Relaxed crystal structures

RbCeCu2F8 (I422), relaxed in r2SCAN+U:
{"group": "I422", "cell": {"a": 5.904, "c": 10.493}, "sites": [["Rb", "2a", 0, 0, 0], ["Ce", "2b", 0, 0, 0.5], ["Cu", "4d", 0, 0.5, 0.25], ["F", "16k", 0.133, 0.3084, 0.6256]]}

K3CeF6 (P21/c), relaxed in r2SCAN+U:
{"group": "P2_1/n", "cell": {"a": 6.422, "b": 6.682, "c": 9.122, "beta": 92.35}, "sites": [["Ce", "2a", 0, 0, 0], ["K", "2d", 0, 0, 0.5], ["K", "4e", 0.5227, 0.9429, 0.2392], ["F", "4e", 0.1337, 0.0747, 0.232], ["F", "4e", 0.7101, 0.1807, 0.0546], ["F", "4e", 0.1783, 0.2742, 0.9148]]}

Rb2AgCeF6 (P21/c), relaxed in r2SCAN+U:
{"group": "P2_1/n", "cell": {"a": 6.485, "b": 6.627, "c": 9.135, "beta": 91.21}, "sites": [["Ce", "2a", 0, 0, 0], ["Ag", "2d", 0, 0, 0.5], ["Rb", "4e", 0.5153, 0.9546, 0.2472], ["F", "4e", 0.0905, 0.034, 0.2428], ["F", "4e", 0.7179, 0.1995, 0.0421], ["F", "4e", 0.1981, 0.2775, 0.9492]]}

K3CeF7 (Pmn21), relaxed in r2SCAN+U:
{"group": "Pmn2_1", "cell": {"a": 8.648, "b": 6.929, "c": 6.478}, "sites": [["K", "2a", 0, 0.1662, 0], ["K", "4b", 0.2486, 0.692, 0.0172], ["Ce", "2a", 0, 0.8265, 0.5139], ["F", "2a", 0, 0.1372, 0.4105], ["F", "2a", 0, 0.5825, 0.7363], ["F", "2a", 0, 0.8189, 0.1712], ["F", "4b", 0.1687, 0.9597, 0.7272], ["F", "4b", 0.2166, 0.6692, 0.4304]]}

Cs7Na5Ce4F24 (Cm), relaxed in r2SCAN+U:
{"group": "Cm", "cell": {"a": 12.907, "b": 13.057, "c": 9.207, "beta": 90.59}, "sites": [["Cs", "2a", 0, 0, 0], ["Cs", "2a", 0.0039, 0, 0.5148], ["Cs", "2a", 0.5013, 0, 0.9992], ["Cs", "4b", 0.2495, 0.2513, 0.0043], ["Cs", "4b", 0.2529, 0.2456, 0.5135], ["Na", "2a", 0.2582, 0, 0.264], ["Na", "2a", 0.5312, 0, 0.3871], ["Na", "2a", 0.7517, 0, 0.2516], ["Na", "4b", 0.4997, 0.2533, 0.7579], ["Ce", "2a", 0.2565, 0, 0.7593], ["Ce", "2a", 0.7396, 0, 0.7472], ["Ce", "4b", 0.0025, 0.2464, 0.2612], ["F", "2a", 0.2388, 0, 0.512], ["F", "2a", 0.2605, 0, 0.0106], ["F", "2a", 0.7034, 0, 0.5007], ["F", "2a", 0.7546, 0, 0.9985], ["F", "4b", 0.0109, 0.239, 0.5084], ["F", "4b", 0.1202, 0.3802, 0.2519], ["F", "4b", 0.1258, 0.1202, 0.7683], ["F", "4b", 0.127, 0.3675, 0.7771], ["F", "4b", 0.1341, 0.1292, 0.2531], ["F", "4b", 0.3712, 0.133, 0.7657], ["F", "4b", 0.3711, 0.3805, 0.741], ["F", "4b", 0.3724, 0.3731, 0.2675], ["F", "4b", 0.397, 0.1128, 0.2865], ["F", "4b", 0.4925, 0.2549, 0.0126]]}

Cs5Na4Ce3F18 (Cm), relaxed in r2SCAN+U:
{"group": "Im", "cell": {"a": 6.44, "b": 6.533, "c": 27.58, "beta": 90.51}, "sites": [["Ce", "2a", 0, 0, 0], ["Ce", "2a", 0.9898, 0, 0.3312], ["Ce", "2a", 0.0076, 0, 0.6691], ["Na", "2a", 0.0202, 0, 0.1684], ["Na", "2a", -0.0015, 0, 0.4992], ["Na", "2a", -0.0024, 0, 0.8331], ["Na", "2a", 0.5823, 0, 0.2143], ["Cs", "2a", 0.5037, 0, 0.0811], ["Cs", "2a", 0.4951, 0, 0.4133], ["Cs", "2a", 0.4993, 0, 0.5808], ["Cs", "2a", 0.506, 0, 0.755], ["Cs", "2a", 0.4975, 0, 0.9152], ["F", "2a", 0.0172, 0, 0.0843], ["F", "2a", 0.9089, 0, 0.2487], ["F", "2a", 0.005, 0, 0.4152], ["F", "2a", 0.986, 0, 0.586], ["F", "2a", 0.0335, 0, 0.7505], ["F", "2a", 0.9866, 0, 0.9178], ["F", "4b", 0.2487, 0.2504, 1.0012], ["F", "4b", 0.7508, 0.2506, 0.0042], ["F", "4b", 0.2358, 0.2543, 0.3325], ["F", "4b", 0.7528, 0.2568, 0.3398], ["F", "4b", 0.2877, 0.2261, 0.1765], ["F", "4b", 0.753, 0.2416, 0.166]]}

Cs5Na4Ce3F18 (P1), relaxed in r2SCAN+U:
{"group": "P1", "cell": {"a": 6.527, "b": 6.467, "c": 14.441, "alpha": 77.89, "beta": 76.73, "gamma": 89.89}, "sites": [["Ce", "1a", 0, 0, 0], ["Ce", "1a", 0.3206, 0.3584, 0.3396], ["Ce", "1a", 0.6733, 0.6574, 0.6644], ["Na", "1a", 0.5004, 0.5039, 0.001], ["Na", "1a", 0.8346, 0.8503, 0.3332], ["Na", "1a", 0.1694, 0.1536, 0.6645], ["Na", "1a", 0.3992, 0.8596, 0.4797], ["Cs", "1a", 0.4137, 0.9324, 0.1685], ["Cs", "1a", 0.9166, 0.4196, 0.1646], ["Cs", "1a", 0.7589, 0.2477, 0.5044], ["Cs", "1a", 0.0881, 0.5803, 0.8273], ["Cs", "1a", 0.5836, 0.0814, 0.8359], ["F", "1a", 0.244, 0.2493, 0.0073], ["F", "1a", 0.7495, 0.25, -0.002], ["F", "1a", 0.2489, 0.7512, 0.0062], ["F", "1a", 0.7563, 0.7512, -0.0044], ["F", "1a", 0.8952, 0.9162, 0.1677], ["F", "1a", 0.4363, 0.437, 0.1733], ["F", "1a", 0.0946, 0.1054, 0.3211], ["F", "1a", 0.0425, 0.5704, 0.3317], ["F", "1a", 0.5831, 0.1129, 0.3411], ["F", "1a", 0.5022, 0.6383, 0.3659], ["F", "1a", 0.7287, 0.7708, 0.4979], ["F", "1a", 0.245, 0.1784, 0.4989], ["F", "1a", 0.8881, 0.9219, 0.6775], ["F", "1a", 0.9229, 0.4101, 0.6674], ["F", "1a", 0.4021, 0.8825, 0.6484], ["F", "1a", 0.4407, 0.387, 0.6672], ["F", "1a", 0.5679, 0.5852, 0.8316], ["F", "1a", 0.0986, 0.0765, 0.8334]]}

Cs5Na4Ce3F18 (P21), relaxed in r2SCAN+U:
{"group": "P2_1", "cell": {"a": 6.481, "b": 6.534, "c": 27.334, "beta": 91.75}, "sites": [["Ce", "2a", 0.819, 0, 0.9245], ["Ce", "2a", 0.282, 0.5005, 0.7522], ["Ce", "2a", 0.7609, 0.0001, 0.5845], ["Na", "2a", 0.3038, 0.4921, 0.9173], ["Na", "2a", 0.7842, -0.0013, 0.7539], ["Na", "2a", 0.2609, 0.4997, 0.584], ["Na", "2a", 0.3839, 0.8356, 0.9886], ["Cs", "2a", 0.3021, 0.0019, 0.8378], ["Cs", "2a", 0.7901, 0.4975, 0.8377], ["Cs", "2a", 0.2718, 0.0001, 0.6689], ["Cs", "2a", 0.7717, 0.4999, 0.6683], ["Cs", "2a", 0.25, 0, 0.4998], ["F", "2a", 0.6778, 0.0034, 0.0016], ["F", "2a", 0.7995, 0.9844, 0.8407], ["F", "2a", 0.5801, 0.265, 0.9228], ["F", "2a", 0.1058, 0.7964, 0.9348], ["F", "2a", 1.0503, 0.2568, 0.914], ["F", "2a", 0.56, 0.7548, 0.9186], ["F", "2a", 0.29, 0.5113, 0.836], ["F", "2a", 0.273, 0.4967, 0.6684], ["F", "2a", 0.5318, 0.7494, 0.752], ["F", "2a", 0.5332, 0.2516, 0.7548], ["F", "2a", 0.0337, 0.7497, 0.7516], ["F", "2a", 0.0337, 0.2506, 0.7533], ["F", "2a", 0.7706, 0.0028, 0.6685], ["F", "2a", 0.7506, -0.0002, 0.5005], ["F", "2a", 0.0101, 0.2491, 0.5842], ["F", "2a", 0.0104, 0.7509, 0.5847], ["F", "2a", 0.5116, 0.249, 0.584], ["F", "2a", 0.5117, 0.7508, 0.5844]]}

Cs7Na5Ce4F24 (P21), relaxed in r2SCAN+U:
{"group": "P2_1", "cell": {"a": 6.489, "b": 6.528, "c": 36.539, "beta": 91.3}, "sites": [["Ce", "2a", 0.8214, 0, 0.9436], ["Ce", "2a", 0.2898, 0.5005, 0.8147], ["Ce", "2a", 0.7743, 0.0001, 0.6893], ["Ce", "2a", 0.258, 0.5, 0.563], ["Na", "2a", 0.3062, 0.4922, 0.9381], ["Na", "2a", 0.7919, -0.0012, 0.816], ["Na", "2a", 0.2743, 0.4998, 0.689], ["Na", "2a", 0.758, -0.0001, 0.5631], ["Na", "2a", 0.3844, 0.8361, 0.9915], ["Cs", "2a", 0.3073, 0.0018, 0.8788], ["Cs", "2a", 0.795, 0.4973, 0.8786], ["Cs", "2a", 0.2825, 0.0001, 0.7523], ["Cs", "2a", 0.7823, 0.5, 0.752], ["Cs", "2a", 0.2662, 0, 0.626], ["Cs", "2a", 0.7661, 0.5, 0.6263], ["Cs", "2a", 0.25, 0, 0.5001], ["F", "2a", 0.6779, 0.0035, 0.0012], ["F", "2a", 0.8046, 0.9841, 0.8809], ["F", "2a", 0.5822, 0.2647, 0.9423], ["F", "2a", 0.1083, 0.7972, 0.9513], ["F", "2a", 0.0524, 0.2574, 0.9357], ["F", "2a", 0.5627, 0.7547, 0.9391], ["F", "2a", 0.2948, 0.5113, 0.8774], ["F", "2a", 0.2838, 0.4966, 0.752], ["F", "2a", 0.5392, 0.7497, 0.8145], ["F", "2a", 0.5411, 0.2518, 0.8167], ["F", "2a", 0.0413, 0.7495, 0.8142], ["F", "2a", 0.0416, 0.2504, 0.8155], ["F", "2a", 0.7812, 0.003, 0.7521], ["F", "2a", 0.7665, -0.0008, 0.6265], ["F", "2a", 0.0235, 0.2492, 0.689], ["F", "2a", 0.0237, 0.7509, 0.6895], ["F", "2a", 0.525, 0.2491, 0.6889], ["F", "2a", 0.5251, 0.7509, 0.6893], ["F", "2a", 0.2658, 0.5007, 0.6258], ["F", "2a", 0.2502, 0.4999, 0.5002], ["F", "2a", 0.5072, 0.7491, 0.563], ["F", "2a", 0.5073, 0.2508, 0.5631], ["F", "2a", 0.0087, 0.7491, 0.563], ["F", "2a", 0.0087, 0.2508, 0.5631]]}

Cs7Na5Ce4F24 (R3m), relaxed in r2SCAN+U:
{"group": "R3m", "cell": {"a": 13.012, "c": 15.922}, "sites": [["Cs", "3a", 0, 0, 0], ["Cs", "9b", 0.1642, 0.8358, 0.3287], ["Cs", "9b", 0.1685, 0.8315, 0.8297], ["Na", "3a", 0, 0, 0.5618], ["Na", "3a", 0, 0, 0.7501], ["Na", "9b", 0.1666, 0.8334, 0.0799], ["Ce", "3a", 0, 0, 0.2507], ["Ce", "9b", 0.1664, 0.8336, 0.5775], ["F", "9b", 0.0771, 0.9229, 0.6508], ["F", "9b", 0.0816, 0.9184, 0.1631], ["F", "9b", 0.2462, 0.7538, 0.9904], ["F", "9b", 0.2491, 0.7509, 0.4937], ["F", "18c", 0.081, 0.4134, 0.1637], ["F", "18c", 0.0847, 0.4142, 0.6637]]}
